Relaxed crystal structures

Zr4CoAg (P4/mcc), relaxed in r2SCAN:
{"group": "P4/mcc", "cell": {"a": 6.613, "c": 5.454}, "sites": [["Zr", "8m", 0.1442, 0.3193, 0], ["Co", "2a", 0, 0, 0.25], ["Ag", "2c", 0.5, 0.5, 0.25]]}
